Relaxed structures: amorphous Sn29Al25In24Ga22 oxide

A learned potential made each cell by melting and quenching, and DFT then relaxed it at 0 K.

A cell of the glass, with its volume free (Al9Ga8In9O61Sn11), relaxed in r2SCAN+rVV10:
98
Lattice="10.5629 0 0 0 10.5629 0 0 0 10.5629" pbc="T T T"
Ga 1.433 7.455 0.024
O 9.732 9.593 0.079
O 0.518 3.871 0.211
O 7.488 0.09 0.35
Al 7.637 2.765 0.335
O 1.326 1.389 0.41
Sn 6.591 5.974 0.669
O 3.087 7.172 0.996
Sn 9.665 4.93 1.123
Sn 9.004 8.11 1.241
Sn 0.889 10.171 1.155
O 2.925 4.792 1.311
O 4.059 2.13 1.487
In 1.968 3.006 1.561
O 8.966 3.128 1.703
O 0.589 8.134 1.689
Sn 4.064 8.798 1.661
O 6.708 2.13 1.82
O 5.472 4.641 1.786
O 5.518 7.305 1.946
O 8.274 6.302 1.962
O 2.722 10.274 2.109
Ga 7.065 0.203 2.153
O 5.296 10.235 2.443
O 10.382 0.268 2.642
O 0.391 5.494 2.596
Al 5.455 3.069 2.691
Sn 3.879 5.909 2.675
O 7.855 9.022 2.689
Al 3.939 0.729 2.991
Ga 8.236 2.684 3.312
O 1.399 2.631 3.543
O 3.348 7.87 3.48
O 7.985 0.891 3.723
In 1.225 7.401 3.758
In 6.606 7.514 3.776
O 4.451 2.19 3.916
O 6.654 3.435 4.037
O 9.931 8.192 4.085
O 2.595 5.289 4.185
O 5.164 5.819 4.211
Sn 9.407 10.101 4.197
Sn 0.591 4.436 4.288
O 9.119 3.969 4.355
O 3.72 10.543 4.678
O 7.822 6.379 4.967
Al 1.261 1.738 5.12
O 5.698 8.637 5.249
O 0.269 0.328 5.44
O 0.37 6.074 5.432
Sn 7.423 4.524 5.486
Al 4.437 1.446 5.605
Ga 4.111 5.33 5.695
O 1.711 8.329 5.672
Sn 3.682 8.768 5.653
O 0.47 3.151 5.817
O 8.433 9.355 5.856
In 9.291 7.395 5.984
O 6.017 0.741 6.153
O 2.665 1.664 6.163
Ga 6.753 9.682 6.531
O 5.826 5.002 6.622
O 3.855 6.969 6.656
O 2.793 4.616 6.833
O 4.785 2.657 6.964
O 8.205 3.32 6.994
In 1.655 6.407 7.175
In 0.815 9.791 7.226
Ga 10.079 3.587 7.31
O 2.948 9.605 7.531
In 6.646 2.025 7.772
Sn 2.95 2.849 7.794
In 5.906 6.68 7.805
O 8.038 6.807 7.779
O 10.549 7.846 7.764
O 5.78 8.728 7.851
O 10.317 5.254 7.953
O 7.57 0.085 8.302
O 0.975 2.826 8.265
O 10.416 0.435 8.594
Al 9.524 6.621 8.683
O 3.611 1.17 9.172
O 2.166 6.391 9.244
Al 3.242 10.001 9.215
Al 8.894 0.256 9.539
O 3.563 3.644 9.581
O 5.205 6.055 9.743
In 6.44 9.377 9.681
O 8.908 2.047 9.834
Ga 0.205 2.229 9.79
O 6.168 2.452 9.81
O 1.852 9.261 10.101
Ga 3.455 5.419 10.152
Al 4.471 2.266 10.294
O 4.495 9.414 10.34
O 10.069 6.691 10.412
O 7.883 4.586 10.497
O 7.46 7.705 10.46

A cell of the glass, with its volume free (Al10Ga9In9O64Sn11), relaxed in r2SCAN+rVV10:
103
Lattice="10.6342 0 0 0 10.6342 0 0 0 10.6342" pbc="T T T"
O 6.103 3.787 0.036
In 7.362 6.231 0.137
O 5.269 8.956 0.067
O 8.806 4.846 0.214
Ga 4.592 4.933 0.301
Al 9.547 8.904 0.642
Ga 0.223 1.088 0.821
O 0.492 4.5 1.138
O 8.027 8.014 1.076
O 4.494 1.261 1.208
O 5.54 6.265 1.198
O 3.293 4.166 1.388
O 2.383 6.787 1.433
O 1.906 1.409 1.526
Sn 6.241 2.264 1.471
In 4.328 7.935 1.509
Al 9.464 3.761 1.64
O 9.698 10.43 1.565
O 2.681 9.329 1.852
Al 3.179 0.391 2.075
Al 1.84 4.969 2.14
O 7.978 2.842 2.187
O 10.386 7.891 2.225
O 10.333 2.331 2.531
O 6.617 0.657 2.74
Ga 7.246 8.174 2.726
O 5.573 3.613 2.814
O 9.098 5.003 2.923
In 8.658 0.874 3.065
Sn 1.587 8.143 3.095
O 5.476 8.762 3.12
Al 9.947 6.46 3.261
O 1.982 3.563 3.469
Ga 3.903 3.663 3.489
O 1.063 6.071 3.464
O 6.88 6.557 3.51
O 3.862 0.335 3.675
Al 5.575 10.421 3.841
In 7.295 4.452 3.88
O 8.03 9.322 3.961
Al 0.53 2.544 4.084
O 3.544 5.402 4.062
O 3.201 7.954 4.394
In 5.057 6.867 4.622
O 9.589 1.399 4.843
O 0.932 9.105 4.802
O 1.45 1.185 4.895
O 9.431 6.98 4.874
Ga 1.937 4.941 5.011
O 4.136 2.687 5.108
O 7.106 2.734 5.199
O 0.202 4.009 5.163
O 5.839 5.11 5.441
Al 8.306 8.294 5.38
O 5.504 0.136 5.56
Sn 3.378 0.884 5.599
Sn 10.611 10.632 5.925
O 6.737 7.687 6.045
Ga 5.572 3.322 6.119
O 1.3 6.411 6.147
O 8.289 4.838 6.15
Sn 2.261 8.162 6.204
Sn 10.092 5.656 6.41
O 9.17 9.314 6.507
In 8.671 2.647 6.604
O 2.467 4.094 6.712
O 3.248 9.792 6.725
Al 6.169 0.455 7.145
Sn 6.982 6.001 7.119
O 3.838 6.957 7.074
O 2.417 1.418 7.323
O 7.866 0.727 7.396
O 10.385 1.452 7.383
Ga 1.178 2.809 7.531
O 0.82 9.25 7.488
O 5.459 2.053 7.572
O 10.304 4.065 7.658
O 9.15 6.885 7.732
O 5.618 4.619 7.798
Sn 3.334 5.184 8.13
Ga 9.701 8.633 8.29
O 5.648 9.943 8.338
O 7.796 3.028 8.59
Sn 2.148 10.468 8.613
In 4.89 8.056 8.739
Al 6 3.216 8.912
O 1.438 5.74 8.946
O 6.643 6.859 8.907
O 2.814 8.634 9.238
Sn 8.515 1.141 9.269
O 1.367 2.973 9.368
O 4.047 3.713 9.382
O 3.613 0.714 9.61
O 8.874 9.744 9.6
In 10.473 4.351 9.721
O 3.859 6.324 9.78
O 0.771 0.072 9.978
Ga 5.255 0.033 10.067
O 10.536 7.921 10.091
Sn 1.774 7.238 10.165
O 6.712 1.178 10.344
O 9.62 2.224 10.587
In 2.898 2.444 10.605

A cell of the glass, with its volume free (Al9Ga8In9O61Sn11), relaxed in r2SCAN+rVV10:
98
Lattice="10.5555 0 0 0 10.5555 0 0 0 10.5555" pbc="T T T"
O 3.878 5.246 0.113
O 6.038 6.885 0.071
Sn 10.03 1.85 0.263
Ga 2.449 1.983 0.321
O 5.635 9.793 0.402
Sn 5.232 3.885 0.569
O 3.093 0.242 0.719
O 1.176 8.98 1.019
Al 7.637 9.971 1.036
O 9.394 0.016 1.11
In 1.307 6.774 1.193
Sn 5.035 0.86 1.426
O 1.065 2.536 1.41
O 8.741 2.783 1.436
O 3.901 2.628 1.501
In 8.754 4.839 1.459
Ga 5.634 7.825 1.674
O 6.967 0.791 1.99
O 7.35 8.529 1.998
O 6.401 4.053 2.094
O 0.151 5.1 2.085
O 3.889 8.14 2.119
Ga 2.757 9.573 2.17
Ga 10.482 9.631 2.359
Al 0.806 3.663 2.838
O 9.866 7.943 2.909
O 8.037 5.873 3.058
O 1.831 7.158 3.125
O 4.317 10.52 3.074
O 5.587 6.747 3.247
Al 8.169 7.584 3.208
In 8.312 1.773 3.341
O 1.465 10.118 3.43
O 9.591 0.025 3.775
O 10.369 2.533 3.807
Sn 6.373 4.991 3.849
O 2.039 4.291 3.918
In 3.672 7.102 4.175
O 2.565 1.795 4.354
Ga 0.413 7.222 4.354
Al 4.062 0.895 4.486
O 4.957 2.427 4.553
Al 3.407 3.435 4.615
O 7.633 3.455 4.579
Sn 0.746 1.04 4.825
O 4.469 4.976 4.754
O 7.729 8.167 4.78
O 7.309 0.497 4.879
O 10.016 5.734 5.037
Sn 8.784 9.731 5.474
O 1.995 6.884 5.612
O 10.514 8.55 5.672
O 6.838 5.586 5.792
O 4.613 8.19 5.818
In 6.43 1.864 6.035
In 1.3 4.946 5.99
Sn 8.689 4.592 6.104
O 4.236 0.389 6.158
O 9.828 0.697 6.265
O 3.031 3.63 6.414
O 10.396 3.567 6.452
In 6.56 7.682 6.452
O 1.589 1.314 6.838
In 4.887 4.869 6.872
Ga 0.951 7.812 7.125
Al 3.982 9.403 7.074
O 7.883 2.929 7.188
O 8.07 9.031 7.25
Sn 3.354 1.899 7.587
O 5.24 2.896 7.594
O 2.414 8.826 7.602
In 10.394 2.039 7.803
O 0.641 6.076 7.759
O 8.687 5.497 7.943
O 6.449 0.632 8.094
O 6.01 6.314 8.092
O 3.452 5.714 8.165
O 5.186 8.724 8.287
O 3.59 0.209 8.659
O 0.144 8.982 8.708
Ga 9.035 9.724 8.704
Sn 7.049 2.362 8.902
Al 10.186 5.313 9.076
O 8.895 1.148 9.162
Al 6.092 9.896 9.228
O 2.809 3.049 9.306
Ga 7.424 5.924 9.302
Sn 4.481 7.046 9.346
O 10.13 3.459 9.411
Al 2.616 4.822 9.459
Sn 1.971 9.649 9.537
O 1.044 0.992 9.765
O 6.812 4.208 9.818
O 7.705 9.39 9.886
O 1.167 5.486 10.143
O 2.894 7.91 10.121
O 8.995 6.042 10.34
O 5.696 2.018 10.372

A cell of the glass, with its volume free (Al9Ga8In9O61Sn11), relaxed in r2SCAN+rVV10:
98
Lattice="10.5212 0 0 0 10.5212 0 0 0 10.5212" pbc="T T T"
O 0.032 3.828 0.041
Ga 3.713 0.852 0.091
O 5.697 4.123 0.141
O 1.763 6.267 0.072
O 4.376 6.572 0.448
O 4.242 9.575 0.357
O 9.793 0.902 0.602
O 7.71 2.675 0.604
Sn 8.733 6.7 0.616
O 6.848 7.682 0.584
Sn 2.951 7.985 0.686
O 6.666 0.064 0.813
O 2.768 3.955 0.886
Al 1.2 4.85 1.1
Ga 9.725 2.685 1.23
O 2.078 0.918 1.304
O 4.311 1.911 1.527
Ga 0.576 10.43 1.612
O 10.178 5.741 1.71
O 1.415 8.742 1.694
Sn 6.58 3.844 1.932
O 9.243 8.228 1.879
Al 2.584 2.524 1.971
O 7.483 5.62 1.959
Sn 5.783 6.864 2.123
O 0.818 3.106 2.207
In 5.611 0.677 2.54
O 4.177 8.057 2.529
O 5.122 5.096 2.844
O 8.867 3.184 2.916
O 1.771 5.62 2.88
In 0.414 7.361 3
Al 8.48 9.225 3.134
O 10.056 10.418 3.142
O 6.386 2.509 3.4
O 7.399 0.069 3.548
O 7.027 7.855 3.457
In 0.004 4.396 3.617
O 2.864 2.976 3.681
In 3.439 5.061 4.125
O 4.289 0.351 4.16
Sn 8.216 1.782 4.168
In 3.83 8.853 4.419
O 1.56 8.284 4.541
O 9.691 6.068 4.688
O 9.124 8.646 4.689
Sn 7.919 7.11 5.129
Sn 3.491 1.946 5.222
In 0.209 9.894 5.192
O 3.834 6.885 5.261
O 9.677 1.28 5.46
O 0.052 3.713 5.526
O 4.537 3.781 5.548
O 1.741 0.839 5.717
O 1.868 5.408 5.701
O 5.655 8.688 5.727
O 6.704 5.667 5.888
O 7.435 2.386 5.97
Al 2.1 7.224 5.995
Ga 6.247 3.836 6.162
Al 0.689 2.258 6.259
Al 0.003 5.411 6.304
O 2.971 8.848 6.579
In 6.037 10.45 6.742
O 4.597 1.381 6.783
O 2.367 2.949 6.808
O 0.487 7.173 6.861
O 8.029 10.396 6.943
Al 8.664 1.507 7.131
O 8.075 7.595 7.108
O 8.989 4.968 7.17
Sn 4.617 7.662 7.177
Al 2.531 4.716 7.333
O 0.036 9.769 7.372
O 10.245 2.112 7.736
O 2.956 6.514 7.703
In 1.995 10.097 7.939
O 6.418 4.016 8.023
Sn 7.383 5.857 8.002
Ga 9.005 8.951 8.003
O 0.891 4.964 8.069
Ga 3.812 2.329 8.244
O 5.078 9.412 8.313
O 5.789 6.894 8.572
O 3.625 4.15 8.656
O 7.92 1.958 8.789
In 9.7 3.834 8.774
Sn 1.029 6.93 8.824
O 2.649 1.121 9.078
O 5.178 1.747 9.431
O 9.726 7.568 9.448
O 2.078 8.58 9.402
O 7.975 9.623 9.42
Al 6.521 2.962 9.518
O 8.229 5.299 9.745
Sn 6.077 9.121 10.005
Ga 8.113 0.772 10.326
Ga 4.01 4.83 10.364

A cell of the glass, with its volume free (Al10Ga9In9O64Sn11), relaxed in r2SCAN+rVV10:
103
Lattice="10.7307 0 0 0 10.7307 0 0 0 10.7307" pbc="T T T"
Al 10.279 3.142 0.009
O 5.26 4.295 0
Ga 0.3 6.254 0.129
In 7.229 1.467 0.207
O 2.873 3.185 0.185
O 3.382 9.092 0.239
O 5.015 1.053 0.265
O 6.654 7.053 0.36
O 2.502 6.027 0.54
Al 1.942 1.851 0.798
O 10.55 4.61 0.836
In 5.294 8.543 0.753
Al 8.254 6.947 1.038
In 10.495 9.647 1.131
O 0.192 1.955 1.181
O 8.716 8.573 1.508
Sn 3.574 4.397 1.59
Sn 2.203 7.82 1.797
O 6.305 10.087 1.846
O 0.308 6.848 2.025
O 2.851 1.218 2.124
O 6.968 2.137 2.124
O 8.249 5.586 2.158
O 5.002 5.666 2.194
Sn 5.017 1.167 2.318
O 9.32 0.26 2.428
O 4.09 8.106 2.398
Ga 10.123 5.205 2.599
O 1.402 9.58 2.551
O 4.722 3.125 2.745
O 1.885 4.199 2.75
Al 10.129 1.798 2.781
In 6.6 4.246 2.793
Sn 7.913 9.607 2.996
O 9.63 3.423 3.263
Al 2.307 0.17 3.464
Al 4.405 6.735 3.516
O 2.557 6.767 3.68
O 4.168 0.015 3.757
O 0.848 1.475 3.8
O 5.883 7.66 4.076
Ga 1.66 3.216 4.226
O 8.46 8.124 4.249
O 7.03 10.659 4.433
O 10.436 5.615 4.476
O 4.842 5.455 4.727
O 7.412 4.749 4.795
Al 1.306 6.359 4.837
In 5.31 9.479 5.01
O 3.213 2.906 5.133
O 2.162 0.037 5.348
Sn 9.233 4 5.303
O 8.826 2.024 5.37
O 9.714 10.25 5.394
Al 8.19 0.46 5.62
Sn 6.611 6.517 5.607
O 0.796 7.918 5.617
O 0.412 3.336 5.706
In 0.245 1.16 5.943
Sn 9.557 8.299 5.864
O 2.049 5.357 6.087
O 3.712 8.458 6.075
Sn 3.925 4.673 6.3
Ga 2.052 9.143 6.306
O 5.188 0.351 6.388
Sn 3.58 1.49 6.524
O 8.531 6.641 6.48
O 6.283 8.298 6.677
O 4.754 3.085 7.141
O 5.266 5.98 7.151
O 7.744 10.552 7.175
O 1.823 1.928 7.365
O 9.123 4.082 7.456
In 1.026 4.052 7.741
O 10.053 0.962 7.811
Sn 4.623 7.864 7.818
O 1.602 10.014 7.878
O 9.86 8.515 7.955
Sn 6.12 0.32 8.224
O 3.043 4.579 8.424
In 9.116 6.21 8.428
O 2.508 7.635 8.357
O 4.124 1.07 8.592
Ga 9.073 10.288 8.582
Al 7.915 3.497 8.705
Ga 0.895 1.001 8.834
O 6.621 2.256 8.807
O 0.499 5.791 8.927
Ga 0.902 8.7 8.968
O 5.103 9.465 9.015
O 7.305 5.136 9.052
In 4.391 3.055 9.318
O 0.566 2.83 9.394
Ga 2.825 6.143 9.414
O 4.655 6.755 9.551
O 7.568 10.571 9.715
O 10.456 10.25 9.884
Ga 3.718 10.623 10.044
Al 6.007 5.74 10.086
O 8.643 2.9 10.23
O 2.037 0.654 10.266
O 9.274 6.789 10.376
O 0.939 8.112 10.726

A cell of the glass, with its volume free (Al9Ga8In9O61Sn11), relaxed in r2SCAN+rVV10:
98
Lattice="10.7265 0 0 0 10.7265 0 0 0 10.7265" pbc="T T T"
O 0.647 5.996 0.021
O 4.246 6.811 0.004
Al 3.999 3.301 0.43
O 8.335 2.035 0.455
O 2.387 4.049 0.495
O 5.32 4.461 0.735
Sn 7.831 8.689 0.938
O 9.255 10.236 1.211
In 7.999 4.006 1.34
In 6.265 1.115 1.428
Sn 10.153 1.635 1.417
O 4.203 1.87 1.436
O 10.184 3.703 1.476
O 6.839 6.874 1.527
O 2.3 6.903 1.551
Sn 1.051 5.011 1.781
O 6.419 9.813 1.887
In 4.174 5.887 1.99
O 0.944 9.402 1.955
O 6.872 2.717 2.538
O 8.981 8.059 2.483
O 1.248 1.969 2.588
Ga 2.476 8.522 2.593
Ga 10.027 9.687 2.893
O 3.543 10.153 2.868
Sn 3.09 1.407 3.077
O 2.624 4.636 3.066
Ga 7.824 6.761 3.144
O 4.4 7.641 3.139
O 8.215 4.952 3.25
O 9.849 0.886 3.294
O 0.177 5.823 3.481
O 5.385 5.24 3.569
Sn 5.345 9.354 3.592
Ga 5.899 3.526 3.857
O 4.386 2.425 4.176
O 1.963 7.839 4.187
O 6.033 0.265 4.339
Al 0.352 1.818 4.264
O 6.767 7.869 4.335
Al 9.494 4.866 4.497
O 10.693 3.537 4.625
Al 0.229 7.333 4.571
O 10.394 9.042 4.563
Ga 5.183 6.623 4.795
O 2.016 1.326 4.919
O 9.219 6.66 4.905
In 1.934 5.03 4.976
O 4.361 8.741 5.413
O 6.509 3.027 5.532
Ga 5.493 1.479 5.599
O 10.422 1.351 5.931
O 6.528 5.931 5.939
O 3.679 6.17 5.901
Al 2.594 7.853 5.873
O 1.068 6.679 6.049
Sn 7.874 7.403 6.15
O 8.888 4.333 6.218
In 10.647 10.047 6.362
Al 2.381 2.04 6.512
O 1.754 3.705 6.551
O 1.866 9.334 6.598
O 4.084 2.012 6.818
O 8.884 9.069 6.803
Sn 10.319 3.153 6.93
O 5.997 0.374 7.157
In 6.945 4.293 7.161
Sn 4.921 9.42 7.207
O 6.497 8.301 7.411
O 3.537 7.987 7.736
Ga 4.023 6.177 7.823
O 8.508 6.734 7.999
O 1.487 1.854 8.085
O 9.504 1.934 8.412
Al 2.243 9.323 8.371
O 6.711 2.693 8.452
O 5.601 5.497 8.469
O 0.504 10.084 8.55
O 3.699 10.457 8.486
Sn 4.953 1.498 8.604
O 10.687 4.32 8.552
Sn 8.133 8.72 8.658
Al 0.189 1.034 8.949
O 2.603 5.766 8.886
In 1.914 3.837 9.086
Ga 7.869 1.49 9.371
O 8.495 10.47 9.411
O 3.822 2.869 9.467
In 9.72 5.914 9.501
O 1.912 8.427 9.872
O 6.725 8.163 10.03
O 6.094 0.849 10.112
O 9.376 8.026 10.238
O 7.914 5.156 10.344
Sn 6.105 6.155 10.352
Al 2.398 6.803 10.407
O 0.512 0.949 10.654
In 0.222 9.393 10.707
